Relaxed structures from a DFT study of the aqueous cleavage of the Y-O bond of YF2(H2O)-OY(OH)2(H2O) (a cluster model of Y2O3) by H2O2 (keeping its O-O bond); 3 further explicit waters

They can include metastable forms and fragments. Learned potentials proposed many of the starting structures.

The reactants' complex (2 F, 14 H, 10 O and 2 Y atoms, singlet), relaxed in B3LYP-D4 in a continuum of water:
28
pbc="F F F"
O -2.466 2.027 2.42
Y -0.995 0.983 1.347
O -1.423 1.611 -0.748
O 1.259 1.376 0.734
O -1.336 -1.192 0.95
Y 0.466 -2.462 0.441
O 1.849 -0.951 -0.397
F 0.726 -4.549 0.279
F 1.098 -2.218 2.495
O 0.938 0.239 -2.558
O -0.481 -0.022 -2.519
O -0.659 -2.544 -1.68
O 0.807 2.907 -1.551
O 0.164 0.08 3.261
H -3.059 2.602 2.911
H -2.302 1.922 -1.005
H 1.588 0.509 0.339
H 1.274 2.015 -0.017
H -0.854 0.635 -1.82
H 2.792 -1.141 -0.504
H 1.296 -0.249 -1.742
H 0.579 -0.802 3.049
H -0.302 -3.131 -2.364
H -0.652 -1.624 -2.068
H -0.109 2.63 -1.28
H 1.079 2.139 -2.093
H -2.14 -1.408 0.455
H 0.862 0.618 3.665

The products' complex (2 F, 14 H, 10 O and 2 Y atoms, singlet), relaxed in B3LYP-D4 in a continuum of water:
28
pbc="F F F"
O -2.821 0.754 1.849
Y -1.607 0.381 -0.192
O -1.677 -1.819 -0.208
O 0.093 -0.013 1.477
O -0.025 0.433 -1.94
Y 2.329 -2.035 -0.233
O 2.624 0.07 0.413
F 4.045 -3.245 -0.225
F 1.569 -1.627 -2.201
O 0.941 -2.575 1.45
O 0.366 -3.218 0.247
O -0.72 2.617 0.112
O 1.752 2.176 -0.856
O -3.349 0.882 -1.265
H -2.476 0.385 2.679
H -2.378 -2.317 -0.651
H 0.236 2.637 -0.154
H 0.997 0.254 1.168
H 2.195 1.409 -0.364
H 3.33 0.274 1.043
H -0.503 -2.662 0.05
H 0.647 1.133 -1.756
H -0.762 2.998 1.003
H 0.512 -0.388 -2.098
H 2.453 2.726 -1.234
H 0.223 -0.992 1.606
H -3.781 0.615 1.873
H -4.213 1.149 -1.594

An intermediate (2 F, 14 H, 10 O and 2 Y atoms, singlet), relaxed in B3LYP-D4 in a continuum of water:
28
pbc="F F F"
O -2.607 -1.116 0.083
Y -1.105 0.045 -1.439
O -1.047 1.572 0.384
O 0.536 1.308 -2.235
O 0.466 -1.242 -0.388
Y 1.993 -0.426 1.043
O 3.746 0.428 2.53
F 0.783 -0.867 2.773
F 3.553 -1.77 0.513
O 2.294 1.405 -0.423
O 1.55 1.788 0.798
O -0.99 -1.799 -2.986
O -1.711 -0.169 2.455
O -2.778 0.712 -2.58
H -3.553 -0.936 -0.028
H -1.364 1.128 1.202
H -0.155 -2.282 -3.097
H 1.576 1.413 -1.185
H 3.777 1.385 2.689
H 4.669 0.152 2.414
H -0.064 1.741 0.542
H -0.787 -0.469 2.669
H -1.357 -1.693 -3.878
H 0.335 -2.2 -0.378
H -2.183 -0.088 3.296
H 0.373 2.166 -2.65
H -2.391 -0.872 1.019
H -3.559 0.688 -3.142

An intermediate (2 F, 14 H, 10 O and 2 Y atoms, singlet), relaxed in B3LYP-D4 in a continuum of water:
28
pbc="F F F"
O -2.777 3.081 2.199
Y -1.262 1.947 1.218
O -1.666 2.01 -0.968
O 0.89 2.795 0.746
O -1.337 -0.257 0.856
Y 0.648 -1.121 0.046
O 1.982 0.681 -0.236
F 2.062 -2.58 -0.685
F 1.155 -1.179 2.139
O 0.855 0.854 -2.554
O -0.222 0.164 -1.878
O -0.909 -2.827 -0.672
O 0.776 -4.413 -2.08
O 0.023 1.021 3.04
H -3.717 2.959 2.379
H -1.627 2.827 -1.483
H 1.41 2.002 0.35
H 0.94 3.508 0.091
H -0.842 0.955 -1.541
H 2.933 0.596 -0.08
H 1.505 0.932 -1.786
H 0.498 0.184 2.787
H -1.742 -2.562 -1.092
H -0.492 -3.507 -1.261
H 1.415 -3.833 -1.595
H 0.91 -5.303 -1.721
H -2.099 -0.527 0.323
H 0.687 1.591 3.459

A reactant or product on its own (2 F, 3 H, 3 O and 1 Y atoms, singlet), relaxed in B3LYP-D4 in a continuum of water:
9
pbc="F F F"
O 0.076 0.445 -1.847
O -0.423 -0.93 -2.061
Y -0.185 -0.881 0.13
O 0.383 1.126 1.223
F -1.989 -1.465 1.002
F 1.299 -2.259 0.631
H -0.695 1.007 -2.047
H 0.603 1.149 2.169
H 0.929 1.807 0.798
